Relaxed point defects in ZrTi2O6 (Pbcn)

Each is one defect in a periodic cell, named by the atoms that it adds and removes. Nearby atoms may have rearranged, and its site needn't be the most stable one. Unless it was free, the lattice is the bulk crystal's, which may come from another functional.

One O vacancy (O95Ti32Zr16, charge +2), loosely relaxed in r2SCAN:
143
Lattice="0 -10.6646 0 0 -5.3323 10.0012 -14.2344 0 0" pbc="T T T"
O -13.017 -3.078 0.146
O -8.361 -0.365 0.148
O -12.96 -8.405 0.181
O -8.326 -5.683 0.156
O -1.163 -10.26 0.335
O -5.974 -7.556 0.322
O -1.168 -4.928 0.327
O -5.954 -2.22 0.331
O -10.768 -7.262 0.712
O -10.82 -2.009 0.748
O -10.532 -9.987 0.766
O -10.506 -4.647 0.76
Ti -2.404 -8.997 0.902
Ti -4.733 -6.325 0.903
Ti -2.429 -3.699 0.893
Ti -4.699 -0.984 0.908
Zr -7.118 -9.245 1.24
Zr -7.09 -3.884 1.243
Zr -0.104 -1.399 1.153
Zr -0.017 -6.597 1.264
Ti -11.576 -8.679 1.489
Ti -9.42 -6.195 1.647
Ti -11.838 -3.641 1.598
Ti -9.517 -0.976 1.596
O -3.393 -7.34 1.737
O -3.342 -1.984 1.722
O -3.702 -10.011 1.752
O -3.732 -4.678 1.751
O -8.27 -7.52 2.177
O -13.08 -4.896 2.185
O -8.27 -2.206 2.175
O -5.88 -11.043 2.341
O -5.897 -5.705 2.346
O -1.218 -3.06 2.32
O -1.228 -8.395 2.352
O -12.976 -2.212 2.579
O -8.349 -10.286 2.655
O -13.003 -7.783 2.664
O -8.351 -4.92 2.664
O -1 -11.106 2.8
O -5.963 -8.454 2.823
O -1.154 -5.808 2.833
O -5.951 -3.107 2.829
O -10.549 -11.309 3.232
O -10.808 -8.656 3.248
O -10.529 -5.994 3.269
O -10.857 -3.327 3.268
Ti -2.357 -12.316 3.392
Ti -4.729 -9.699 3.397
Ti -2.436 -7.028 3.388
Ti -4.709 -4.348 3.411
Zr -7.115 -12.087 3.748
Zr -7.1 -6.759 3.769
Zr -0.018 -4.113 3.76
Zr -0.129 -9.333 3.905
Ti -11.846 -12.334 4.067
Ti -9.496 -9.694 4.113
Ti -11.829 -7.034 4.121
Ti -9.551 -4.338 4.132
O -3.689 -11.338 4.235
O -3.403 -8.669 4.24
O -3.723 -6 4.243
O -3.374 -3.326 4.217
O -13.104 -11.031 4.551
O -8.261 -8.454 4.679
O -13.087 -5.792 4.669
O -8.284 -3.111 4.677
O -1.223 -12.956 4.827
O -5.883 -10.304 4.841
O -1.22 -7.66 4.829
O -5.896 -4.966 4.841
O -13.023 -3.009 5.139
O -8.358 -11.044 5.151
O -13.026 -8.341 5.205
O -8.362 -5.706 5.155
O -5.961 -12.891 5.323
O -5.957 -7.553 5.333
O -1.156 -4.895 5.334
O -1.209 -10.229 5.354
O -10.869 -12.634 5.754
O -10.519 -9.978 5.761
O -10.843 -7.324 5.759
O -10.529 -4.652 5.774
Ti -4.715 -11.656 5.896
Ti -2.479 -8.955 5.933
Ti -4.738 -6.287 5.899
Ti -2.41 -3.641 5.899
Zr -0.001 -11.892 6.212
Zr -7.126 -3.901 6.245
Zr -7.111 -9.25 6.262
Zr -14.225 -6.579 6.271
Ti -9.531 -11.638 6.59
Ti -11.82 -8.964 6.625
Ti -9.513 -6.313 6.606
Ti -11.847 -3.634 6.592
O -3.39 -12.663 6.74
O -3.739 -10.009 6.744
O -3.406 -7.33 6.732
O -3.722 -4.663 6.738
O -8.287 -12.88 7.171
O -13.08 -10.222 7.152
O -8.271 -7.545 7.178
O -13.084 -4.88 7.208
O -1.23 -13.726 7.344
O -5.894 -11.052 7.339
O -1.242 -8.383 7.321
O -5.894 -5.706 7.344
O -13.024 -12.943 7.636
O -8.357 -4.952 7.65
O -8.355 -10.292 7.655
O -13.013 -7.611 7.694
O -5.97 -13.785 7.826
O -1.139 -11.145 7.819
O -5.965 -8.459 7.832
O -1.147 -5.802 7.855
O -10.853 -13.99 8.251
O -10.534 -11.313 8.251
O -10.836 -8.656 8.268
O -10.528 -6 8.264
Ti -4.722 -15.021 8.403
Ti -2.401 -12.374 8.402
Ti -4.732 -9.709 8.414
Ti -2.43 -7.034 8.376
Zr -7.125 -12.096 8.738
Zr -0.023 -9.453 8.736
Zr -0.02 -14.771 8.778
Zr -7.114 -6.758 8.76
Ti -11.874 -12.324 9.012
Ti -9.516 -15.017 9.07
Ti -9.511 -9.672 9.101
Ti -11.829 -7.012 9.125
O -3.389 -14.018 9.246
O -3.718 -11.356 9.247
O -3.414 -8.683 9.242
O -3.724 -6.016 9.236
O -8.282 -13.783 9.675
O -13.101 -11.138 9.683
O -8.26 -8.439 9.673
O -5.883 -15.63 9.848
O -1.203 -12.998 9.842
O -1.241 -7.717 9.79
O -13.057 -5.782 9.841
O -5.88 -10.3 9.85

One O vacancy (O95Ti32Zr16, charge +1, atomic moments summing to 0.9 μB), loosely relaxed in r2SCAN:
143
Lattice="0 -10.6646 0 0 -5.3323 10.0012 -14.2344 0 0" pbc="T T T"
O -13.019 -3.073 0.149
O -8.346 -0.373 0.146
O -12.993 -8.397 0.184
O -8.328 -5.686 0.157
O -1.166 -10.257 0.332
O -5.973 -7.553 0.32
O -1.17 -4.923 0.325
O -5.953 -2.221 0.329
O -10.787 -7.267 0.699
O -10.505 -9.995 0.773
O -10.512 -4.646 0.76
O -10.819 -2.011 0.75
Ti -2.409 -8.99 0.893
Ti -4.737 -6.319 0.9
Ti -2.429 -3.693 0.891
Ti -4.701 -0.984 0.902
Zr -7.126 -9.239 1.248
Zr -0.103 -1.395 1.154
Zr -0.013 -6.594 1.259
Zr -7.104 -3.893 1.251
Ti -11.612 -8.703 1.497
Ti -9.454 -6.222 1.641
Ti -11.836 -3.636 1.599
Ti -9.517 -0.967 1.595
O -3.7 -10.011 1.745
O -3.397 -7.336 1.732
O -3.732 -4.672 1.748
O -3.339 -1.981 1.717
O -8.267 -7.539 2.181
O -13.084 -4.89 2.187
O -8.266 -2.211 2.174
O -5.874 -11.047 2.343
O -1.241 -8.398 2.346
O -5.895 -5.707 2.348
O -1.214 -3.058 2.32
O -12.972 -2.201 2.577
O -8.337 -10.294 2.658
O -13.046 -7.756 2.678
O -8.348 -4.927 2.667
O -0.993 -11.102 2.806
O -5.956 -8.454 2.823
O -1.159 -5.804 2.829
O -5.952 -3.109 2.828
O -10.526 -11.327 3.248
O -10.838 -8.695 3.279
O -10.521 -5.988 3.277
O -10.861 -3.33 3.273
Ti -2.35 -12.32 3.389
Ti -4.725 -9.702 3.394
Ti -2.436 -7.029 3.386
Ti -4.712 -4.349 3.41
Zr -7.124 -12.087 3.747
Zr -7.12 -6.769 3.764
Zr -0.012 -4.123 3.77
Zr -0.115 -9.328 3.888
Ti -11.844 -12.336 4.069
Ti -9.508 -9.695 4.105
Ti -11.829 -7.049 4.088
Ti -9.546 -4.346 4.122
O -3.686 -11.338 4.231
O -3.396 -8.669 4.233
O -3.725 -6 4.238
O -3.374 -3.325 4.214
O -13.096 -11.033 4.56
O -8.247 -8.449 4.687
O -13.091 -5.786 4.672
O -8.282 -3.11 4.678
O -1.219 -12.955 4.828
O -5.875 -10.299 4.841
O -1.22 -7.654 4.826
O -5.893 -4.959 4.846
O -13.018 -3.008 5.14
O -8.341 -11.044 5.165
O -13.028 -8.34 5.21
O -8.357 -5.703 5.16
O -5.961 -12.888 5.321
O -5.954 -7.551 5.33
O -1.161 -4.896 5.335
O -1.198 -10.226 5.351
O -10.865 -12.635 5.76
O -10.51 -9.98 5.779
O -10.845 -7.321 5.762
O -10.524 -4.647 5.776
Ti -4.716 -11.65 5.889
Ti -2.468 -8.956 5.924
Ti -4.741 -6.287 5.894
Ti -2.41 -3.639 5.898
Zr -14.224 -11.89 6.213
Zr -7.135 -3.902 6.247
Zr -7.123 -9.249 6.252
Zr -14.209 -6.574 6.261
Ti -9.527 -11.633 6.587
Ti -11.813 -8.958 6.621
Ti -9.519 -6.313 6.603
Ti -11.839 -3.629 6.599
O -3.39 -12.661 6.732
O -3.737 -10.005 6.738
O -3.403 -7.327 6.724
O -3.722 -4.661 6.734
O -8.287 -12.882 7.176
O -13.078 -10.218 7.154
O -8.273 -7.546 7.182
O -13.081 -4.878 7.213
O -1.234 -13.728 7.344
O -5.888 -11.057 7.342
O -1.24 -8.384 7.32
O -5.892 -5.709 7.345
O -13.023 -12.942 7.636
O -8.347 -10.294 7.662
O -13.014 -7.61 7.698
O -8.358 -4.954 7.652
O -5.972 -13.787 7.824
O -1.14 -11.142 7.815
O -5.965 -8.46 7.828
O -1.143 -5.802 7.852
O -10.53 -11.312 8.249
O -10.856 -13.993 8.263
O -10.836 -8.655 8.273
O -10.527 -6 8.269
Ti -4.727 -15.023 8.4
Ti -2.402 -12.371 8.396
Ti -4.734 -9.709 8.408
Ti -2.426 -7.033 8.369
Zr -7.133 -12.092 8.742
Zr -0.016 -9.453 8.736
Zr -0.016 -14.764 8.776
Zr -7.116 -6.764 8.758
Ti -11.866 -12.321 9.023
Ti -9.517 -15.023 9.086
Ti -9.512 -9.68 9.106
Ti -11.825 -7.014 9.129
O -3.395 -14.015 9.238
O -3.718 -11.354 9.243
O -3.412 -8.682 9.237
O -3.723 -6.017 9.229
O -8.276 -13.784 9.675
O -13.106 -11.129 9.681
O -8.26 -8.443 9.675
O -1.217 -12.991 9.839
O -1.241 -7.712 9.789
O -13.054 -5.777 9.847
O -5.878 -15.626 9.851
O -5.88 -10.295 9.851

One Zr vacancy (O96Ti32Zr15, charge -4), loosely relaxed in r2SCAN:
143
Lattice="0 -10.6646 0 0 -5.3323 10.0012 -14.2344 0 0" pbc="T T T"
O -12.984 -8.427 0.118
O -8.356 -5.707 0.162
O -13 -3.036 0.173
O -8.327 -0.378 0.167
O -1.14 -10.187 0.285
O -5.979 -7.544 0.322
O -1.167 -4.881 0.35
O -5.976 -2.206 0.316
O -10.78 -7.336 0.72
O -10.471 -9.977 0.785
O -10.523 -4.655 0.774
O -10.852 -1.977 0.792
Ti -2.345 -8.945 0.938
Ti -4.71 -6.308 0.894
Ti -2.413 -3.625 0.9
Ti -4.705 -0.966 0.886
Zr -7.121 -9.242 1.247
Zr -7.121 -3.912 1.239
Zr -0.045 -6.579 1.289
Zr -14.225 -1.185 1.298
Ti -9.552 -6.316 1.62
Ti -11.837 -3.632 1.622
Ti -9.526 -0.952 1.615
O -3.738 -9.989 1.703
Ti -11.932 -9.032 1.666
O -3.464 -7.331 1.738
O -3.735 -4.665 1.721
O -3.447 -2.023 1.726
O -12.958 -10.37 2.06
O -8.27 -7.549 2.18
O -13.107 -4.841 2.155
O -8.264 -2.208 2.172
O -5.896 -11.05 2.33
O -1.225 -8.208 2.251
O -5.902 -5.718 2.335
O -1.258 -3.066 2.343
O -12.854 -7.469 2.502
O -1.294 -11.153 2.674
O -8.337 -10.28 2.667
O -8.344 -4.948 2.656
O -13.03 -2.31 2.7
O -5.973 -8.459 2.822
O -5.973 -3.134 2.822
O -1.158 -5.745 2.873
O -10.461 -11.357 3.292
O -10.863 -8.712 3.314
O -10.487 -6.03 3.291
O -10.823 -3.362 3.264
Ti -2.382 -12.336 3.374
Ti -4.703 -9.702 3.376
Ti -2.321 -7.087 3.418
Ti -4.709 -4.384 3.399
Zr -7.118 -12.096 3.751
Zr -7.118 -6.763 3.75
Zr -0.001 -4.061 3.75
Ti -11.855 -12.333 4.125
Ti -9.533 -9.703 4.123
Ti -11.914 -7.088 4.083
Ti -9.528 -4.384 4.102
O -3.775 -11.359 4.206
O -3.371 -8.713 4.185
O -3.749 -6.032 4.208
O -3.411 -3.364 4.235
O -13.078 -5.746 4.626
O -8.262 -8.458 4.677
O -8.261 -3.134 4.677
O -1.204 -12.974 4.799
O -12.944 -11.151 4.824
O -5.898 -10.28 4.832
O -5.891 -4.949 4.844
O -1.38 -7.469 4.998
O -8.339 -11.049 5.17
O -13.009 -8.206 5.248
O -8.333 -5.717 5.165
O -12.976 -3.066 5.155
O -5.972 -12.872 5.329
O -5.966 -7.55 5.32
O -1.127 -4.841 5.346
O -1.277 -10.371 5.438
O -10.79 -12.686 5.772
O -10.497 -9.989 5.797
Ti -2.304 -9.032 5.833
O -10.771 -7.33 5.763
O -10.499 -4.664 5.781
Ti -4.708 -11.615 5.883
Ti -4.684 -6.317 5.879
Ti -2.399 -3.631 5.876
Zr -0.009 -11.848 6.201
Zr -14.192 -6.578 6.21
Zr -7.116 -9.242 6.251
Zr -7.114 -3.913 6.26
Ti -9.531 -11.631 6.614
Ti -11.889 -8.944 6.563
Ti -9.525 -6.307 6.607
Ti -11.823 -3.624 6.6
O -3.385 -12.642 6.707
O -3.763 -9.977 6.716
O -3.709 -4.655 6.726
O -3.455 -7.336 6.78
O -8.261 -12.87 7.184
O -13.094 -10.185 7.214
O -8.258 -7.544 7.179
O -13.067 -4.88 7.15
O -1.236 -13.701 7.326
O -5.908 -11.043 7.333
O -5.879 -5.709 7.337
O -1.251 -8.427 7.382
O -12.994 -12.951 7.647
O -8.348 -10.279 7.669
O -13.016 -7.631 7.693
O -8.331 -4.951 7.674
O -5.947 -13.782 7.822
O -5.978 -8.453 7.827
O -1.151 -5.808 7.806
O -1.13 -11.135 7.898
O -10.823 -14.013 8.263
O -10.519 -11.344 8.272
O -10.841 -8.672 8.265
O -10.501 -6.01 8.286
Ti -4.695 -15.024 8.399
Ti -2.394 -12.362 8.388
Ti -4.702 -9.693 8.366
Ti -2.391 -7.044 8.377
Zr -14.231 -14.753 8.729
Zr -7.11 -6.744 8.739
Zr -7.125 -12.076 8.762
Zr -0.004 -9.42 8.772
Ti -9.533 -15.026 9.136
Ti -11.844 -12.377 9.125
Ti -9.54 -9.691 9.101
Ti -11.842 -7.029 9.112
O -3.394 -14.006 9.234
O -3.736 -11.343 9.215
O -3.411 -8.681 9.239
O -3.719 -6.013 9.228
O -13.106 -5.802 9.602
O -8.257 -13.785 9.672
O -13.085 -11.141 9.695
O -8.286 -8.449 9.678
O -5.887 -15.612 9.831
O -1.221 -12.964 9.808
O -5.905 -10.285 9.827
O -1.241 -7.62 9.854

One Zr vacancy (O96Ti32Zr15, charge -3, atomic moments summing to 0.9 μB), loosely relaxed in r2SCAN:
143
Lattice="0 -10.6646 0 0 -5.3323 10.0012 -14.2344 0 0" pbc="T T T"
O -12.983 -8.423 0.119
O -8.355 -5.705 0.163
O -13.003 -3.04 0.177
O -8.331 -0.374 0.169
O -1.142 -10.19 0.295
O -5.977 -7.545 0.322
O -1.17 -4.886 0.333
O -5.975 -2.205 0.318
O -10.785 -7.334 0.725
O -10.479 -9.969 0.787
O -10.525 -4.656 0.774
O -10.852 -1.976 0.792
Ti -2.35 -8.943 0.936
Ti -4.712 -6.308 0.896
Ti -2.418 -3.632 0.895
Ti -4.706 -0.966 0.887
Zr -7.116 -9.24 1.249
Zr -7.119 -3.911 1.239
Zr -0.05 -6.574 1.286
Zr -0.028 -1.227 1.298
Ti -11.904 -8.992 1.646
Ti -9.546 -6.311 1.624
Ti -11.84 -3.638 1.623
Ti -9.52 -0.953 1.618
O -3.732 -9.988 1.705
O -3.463 -7.331 1.738
O -3.735 -4.665 1.719
O -3.439 -2.02 1.725
O -12.953 -10.385 2.015
O -1.222 -8.204 2.245
O -8.272 -7.55 2.179
O -13.109 -4.849 2.154
O -8.267 -2.209 2.172
O -5.894 -11.047 2.331
O -5.902 -5.716 2.334
O -1.255 -3.062 2.333
O -12.856 -7.478 2.505
O -1.281 -11.149 2.702
O -8.339 -10.283 2.669
O -8.346 -4.949 2.657
O -13.034 -2.314 2.702
O -5.969 -8.458 2.824
O -5.97 -3.132 2.823
O -1.16 -5.74 2.87
O -10.466 -11.356 3.29
O -10.873 -8.716 3.309
O -10.489 -6.033 3.293
O -10.829 -3.364 3.266
Ti -2.39 -12.345 3.378
Ti -4.702 -9.702 3.375
Ti -2.323 -7.084 3.411
Ti -4.71 -4.383 3.398
Zr -7.119 -12.098 3.75
Zr -7.118 -6.764 3.75
Zr -0.001 -4.062 3.75
Ti -11.848 -12.341 4.119
Ti -9.533 -9.703 4.124
Ti -11.911 -7.083 4.092
Ti -9.527 -4.384 4.103
O -3.771 -11.358 4.207
O -3.361 -8.716 4.191
O -3.747 -6.034 4.207
O -3.406 -3.365 4.233
O -13.076 -5.739 4.629
O -8.266 -8.458 4.675
O -8.265 -3.132 4.676
O -1.203 -12.978 4.796
O -12.957 -11.146 4.795
O -5.896 -10.281 4.832
O -5.889 -4.949 4.844
O -1.376 -7.48 4.996
O -8.341 -11.046 5.17
O -8.332 -5.715 5.167
O -12.982 -3.059 5.167
O -5.97 -12.872 5.328
O -13.011 -8.201 5.255
O -5.965 -7.549 5.322
O -1.125 -4.848 5.347
O -1.28 -10.385 5.477
O -10.799 -12.683 5.774
O -10.503 -9.989 5.795
O -10.77 -7.331 5.763
O -10.5 -4.664 5.783
Ti -4.716 -11.616 5.88
Ti -2.331 -8.997 5.852
Ti -4.689 -6.312 5.876
Ti -2.396 -3.638 5.876
Zr -14.21 -11.889 6.199
Zr -7.118 -9.241 6.249
Zr -14.188 -6.574 6.212
Zr -7.116 -3.911 6.259
Ti -9.53 -11.632 6.613
Ti -11.883 -8.944 6.564
Ti -9.522 -6.308 6.605
Ti -11.818 -3.63 6.606
O -3.386 -12.64 6.708
O -3.754 -9.97 6.714
O -3.707 -4.656 6.726
O -3.45 -7.335 6.774
O -8.263 -12.871 7.182
O -13.092 -10.189 7.204
O -8.259 -7.546 7.179
O -13.064 -4.885 7.168
O -1.234 -13.703 7.321
O -5.903 -11.039 7.331
O -5.879 -5.706 7.337
O -1.255 -8.426 7.383
O -12.992 -12.954 7.653
O -8.349 -10.28 7.669
O -13.02 -7.624 7.71
O -8.332 -4.952 7.676
O -5.947 -13.78 7.822
O -5.977 -8.451 7.827
O -1.145 -5.808 7.814
O -1.135 -11.128 7.857
O -10.821 -14.009 8.263
O -10.518 -11.342 8.271
O -10.846 -8.671 8.269
O -10.503 -6.011 8.289
Ti -4.699 -15.026 8.396
Ti -2.414 -12.374 8.383
Ti -4.709 -9.69 8.37
Ti -2.396 -7.038 8.376
Zr -0.007 -14.747 8.73
Zr -7.111 -6.744 8.74
Zr -7.123 -12.077 8.76
Zr -14.23 -9.416 8.769
Ti -9.526 -15.022 9.132
Ti -11.84 -12.37 9.125
Ti -9.535 -9.693 9.104
Ti -11.821 -7.043 9.116
O -3.389 -14.002 9.23
O -3.733 -11.343 9.212
O -3.414 -8.678 9.239
O -3.719 -6.01 9.23
O -13.1 -5.796 9.641
O -8.258 -13.782 9.673
O -13.091 -11.14 9.687
O -8.286 -8.447 9.678
O -5.886 -15.611 9.831
O -1.215 -12.957 9.788
O -5.903 -10.286 9.826
O -1.244 -7.623 9.849

One Ti vacancy (O96Ti31Zr16, charge -4), loosely relaxed in r2SCAN:
143
Lattice="0 -10.6646 0 0 -5.3323 10.0012 -14.2344 0 0" pbc="T T T"
O -13.104 -8.265 0.085
O -8.327 -5.689 0.17
O -13.015 -3.02 0.177
O -8.262 -0.384 0.15
O -1.18 -10.192 0.299
O -5.959 -7.531 0.321
O -1.14 -4.878 0.321
O -5.974 -2.2 0.3
O -10.374 -10.018 0.747
O -10.716 -7.261 0.656
O -10.484 -4.622 0.781
O -10.88 -1.977 0.794
Ti -2.42 -8.962 0.902
Ti -4.718 -6.288 0.899
Ti -2.385 -3.642 0.891
Ti -4.721 -0.977 0.882
Zr -7.123 -9.244 1.242
Zr -14.156 -6.627 1.218
Zr -7.174 -3.879 1.23
Zr -14.183 -1.195 1.296
Ti -9.538 -6.335 1.599
Ti -11.82 -3.637 1.593
Ti -9.581 -0.848 1.56
O -3.733 -9.996 1.725
O -3.424 -7.325 1.734
O -3.717 -4.657 1.738
O -3.414 -2.003 1.729
O -8.276 -2.206 2.146
O -13.155 -10.384 2.154
O -8.253 -7.558 2.18
O -13.051 -4.915 2.157
O -5.877 -11.068 2.353
O -1.283 -8.416 2.372
O -5.87 -5.735 2.363
O -1.259 -3.079 2.372
O -8.32 -10.296 2.672
O -13.132 -7.615 2.729
O -8.327 -4.959 2.672
O -13.033 -2.367 2.699
O -1.231 -11.128 2.806
O -5.957 -8.47 2.819
O -1.142 -5.813 2.809
O -5.975 -3.133 2.807
O -10.49 -11.34 3.294
O -10.522 -5.992 3.253
O -10.833 -3.34 3.262
Ti -2.416 -12.377 3.391
Ti -4.709 -9.702 3.396
Ti -2.379 -7.032 3.397
Ti -4.732 -4.366 3.394
O -10.806 -8.623 3.503
Zr -14.075 -9.471 3.576
Zr -7.18 -12.098 3.712
Zr -14.189 -4.126 3.735
Zr -7.124 -6.773 3.754
Ti -11.863 -7.119 3.977
Ti -11.817 -12.368 4.089
Ti -9.547 -9.692 4.097
Ti -9.525 -4.382 4.091
O -3.735 -11.355 4.231
O -3.398 -8.689 4.228
O -3.731 -6.015 4.227
O -3.412 -3.354 4.246
O -13.033 -11.119 4.697
O -8.235 -8.453 4.672
O -13.072 -5.755 4.687
O -8.28 -3.129 4.673
O -1.253 -12.916 4.869
O -5.862 -10.266 4.863
O -1.323 -7.512 4.931
O -5.892 -4.943 4.854
O -13.005 -3.038 5.148
O -8.323 -11.038 5.187
O -13.038 -8.352 5.172
O -8.354 -5.72 5.151
O -5.98 -12.867 5.307
O -1.105 -10.17 5.283
O -5.958 -7.54 5.321
O -1.138 -4.839 5.317
O -10.821 -12.655 5.737
O -10.485 -9.979 5.826
O -10.892 -7.273 5.835
O -10.494 -4.637 5.771
Ti -4.735 -11.645 5.888
Ti -2.353 -8.989 5.873
Ti -4.694 -6.314 5.892
Ti -2.391 -3.626 5.9
Zr -14.217 -11.881 6.236
Zr -7.138 -9.254 6.228
Zr -14.189 -6.555 6.214
Zr -7.143 -3.917 6.262
Ti -9.54 -11.632 6.633
Ti -11.833 -8.938 6.585
Ti -9.546 -6.295 6.599
Ti -11.841 -3.618 6.598
O -3.407 -12.661 6.733
O -3.706 -9.996 6.729
O -3.707 -4.664 6.726
O -3.43 -7.339 6.754
O -8.27 -12.888 7.182
O -13.09 -10.178 7.168
O -8.29 -7.56 7.158
O -13.079 -4.855 7.187
O -5.872 -5.725 7.349
O -1.238 -13.719 7.372
O -5.871 -11.072 7.359
O -1.258 -8.426 7.378
O -12.973 -12.908 7.582
O -8.319 -10.301 7.674
O -13.022 -7.62 7.677
O -8.331 -4.977 7.658
O -5.958 -13.799 7.811
O -1.15 -11.129 7.818
O -5.975 -8.471 7.808
O -1.158 -5.814 7.791
O -10.852 -14.003 8.248
O -10.498 -11.331 8.255
O -10.857 -8.664 8.289
O -10.506 -5.998 8.288
Ti -4.71 -15.037 8.389
Ti -2.409 -12.356 8.394
Ti -4.71 -9.692 8.379
Ti -2.378 -7.037 8.389
Zr -7.148 -6.759 8.716
Zr -14.205 -14.726 8.791
Zr -7.133 -12.09 8.759
Zr -14.216 -9.417 8.759
Ti -9.547 -9.725 9.083
Ti -11.842 -7.006 9.115
Ti -9.555 -15.02 9.172
O -3.413 -14.005 9.223
Ti -11.857 -12.463 9.188
O -3.722 -11.338 9.231
O -3.417 -8.684 9.246
O -3.716 -6.015 9.229
O -8.29 -8.448 9.642
O -13.102 -5.777 9.631
O -8.227 -13.779 9.667
O -13.04 -11.076 9.665
O -5.846 -15.588 9.86
O -1.304 -12.913 9.881
O -5.877 -10.264 9.854
O -1.248 -7.624 9.85

One Ti vacancy (O96Ti31Zr16, charge -3, atomic moments summing to 0.8 μB), loosely relaxed in r2SCAN:
143
Lattice="0 -10.6646 0 0 -5.3323 10.0012 -14.2344 0 0" pbc="T T T"
O -13.095 -8.281 0.113
O -8.264 -0.383 0.15
O -8.331 -5.69 0.171
O -13.026 -3.032 0.173
O -1.16 -10.206 0.326
O -5.96 -7.534 0.32
O -1.142 -4.883 0.307
O -5.971 -2.204 0.301
O -10.381 -10.022 0.745
O -10.723 -7.264 0.665
O -10.488 -4.626 0.783
O -10.869 -1.987 0.785
Ti -2.422 -8.97 0.892
Ti -4.724 -6.293 0.896
Ti -2.398 -3.663 0.885
Ti -4.72 -0.983 0.885
Zr -7.123 -9.245 1.239
Zr -14.158 -6.628 1.222
Zr -7.173 -3.879 1.239
Zr -0.02 -1.271 1.238
Ti -9.536 -6.336 1.603
Ti -11.82 -3.632 1.592
Ti -9.577 -0.848 1.556
O -3.72 -10.002 1.731
O -3.42 -7.331 1.729
O -3.717 -4.663 1.738
O -3.397 -2.001 1.724
O -8.277 -2.206 2.145
O -13.053 -10.351 2.206
O -8.254 -7.56 2.18
O -13.057 -4.903 2.165
O -1.237 -3.071 2.342
O -5.873 -11.067 2.353
O -1.286 -8.426 2.369
O -5.871 -5.732 2.362
O -8.318 -10.297 2.669
O -8.329 -4.958 2.675
O -13.019 -2.303 2.655
O -1.162 -11.145 2.816
O -5.955 -8.468 2.818
O -13.153 -7.637 2.762
O -1.149 -5.811 2.805
O -5.972 -3.128 2.809
O -10.485 -11.34 3.292
O -10.528 -5.987 3.254
O -10.85 -3.336 3.267
Ti -2.402 -12.368 3.389
Ti -4.712 -9.703 3.395
Ti -2.395 -7.025 3.383
Ti -4.733 -4.359 3.394
O -10.805 -8.616 3.497
Zr -7.18 -12.094 3.712
Zr -14.172 -9.365 3.706
Zr -14.205 -4.125 3.743
Zr -7.129 -6.768 3.751
Ti -11.842 -7.113 3.992
Ti -11.813 -12.358 4.078
Ti -9.543 -9.687 4.093
Ti -9.526 -4.374 4.091
O -3.715 -11.349 4.232
O -3.402 -8.678 4.231
O -3.725 -6.01 4.227
O -3.4 -3.351 4.234
O -13.062 -11.08 4.609
O -8.236 -8.45 4.671
O -13.074 -5.753 4.689
O -8.285 -3.122 4.674
O -1.245 -12.93 4.86
O -5.858 -10.266 4.863
O -1.264 -7.575 4.872
O -5.89 -4.939 4.855
O -13.012 -3.018 5.14
O -8.323 -11.035 5.188
O -13.041 -8.339 5.204
O -8.357 -5.712 5.152
O -5.98 -12.868 5.306
O -1.124 -10.17 5.299
O -5.959 -7.536 5.32
O -1.147 -4.862 5.316
O -10.843 -12.637 5.741
O -10.485 -9.972 5.823
O -10.894 -7.274 5.831
O -10.499 -4.63 5.769
Ti -4.735 -11.649 5.885
Ti -2.391 -8.977 5.886
Ti -4.707 -6.304 5.885
Ti -2.394 -3.63 5.899
Zr -14.21 -11.888 6.22
Zr -7.139 -9.253 6.228
Zr -14.184 -6.552 6.226
Zr -7.149 -3.914 6.263
Ti -9.541 -11.629 6.632
Ti -11.814 -8.939 6.608
Ti -9.542 -6.29 6.601
Ti -11.843 -3.616 6.598
O -3.404 -12.662 6.731
O -3.71 -9.997 6.734
O -3.414 -7.331 6.732
O -3.709 -4.664 6.725
O -13.083 -10.196 7.144
O -8.275 -12.889 7.179
O -8.293 -7.559 7.158
O -13.075 -4.861 7.198
O -5.872 -5.725 7.349
O -1.236 -13.724 7.365
O -5.871 -11.074 7.357
O -1.256 -8.418 7.364
O -12.988 -12.921 7.592
O -8.321 -10.304 7.675
O -13.025 -7.622 7.695
O -8.336 -4.978 7.657
O -5.961 -13.799 7.812
O -1.139 -11.138 7.803
O -5.973 -8.471 7.807
O -1.156 -5.812 7.806
O -10.854 -14.004 8.243
O -10.5 -11.333 8.259
O -10.859 -8.664 8.298
O -10.512 -6 8.285
Ti -4.715 -15.036 8.389
Ti -2.405 -12.359 8.389
Ti -4.72 -9.697 8.386
Ti -2.392 -7.033 8.373
Zr -14.214 -9.436 8.741
Zr -7.146 -6.761 8.718
Zr -14.206 -14.721 8.795
Zr -7.135 -12.095 8.756
Ti -9.54 -9.728 9.091
Ti -11.836 -7.002 9.125
Ti -9.558 -15.021 9.174
O -3.406 -14.01 9.221
Ti -11.846 -12.472 9.186
O -3.718 -11.342 9.231
O -3.412 -8.685 9.239
O -3.713 -6.017 9.228
O -8.287 -8.451 9.644
O -8.231 -13.778 9.667
O -13.042 -11.092 9.665
O -13.099 -5.777 9.69
O -1.25 -7.629 9.841
O -5.842 -15.591 9.862
O -1.291 -12.926 9.874
O -5.879 -10.269 9.856
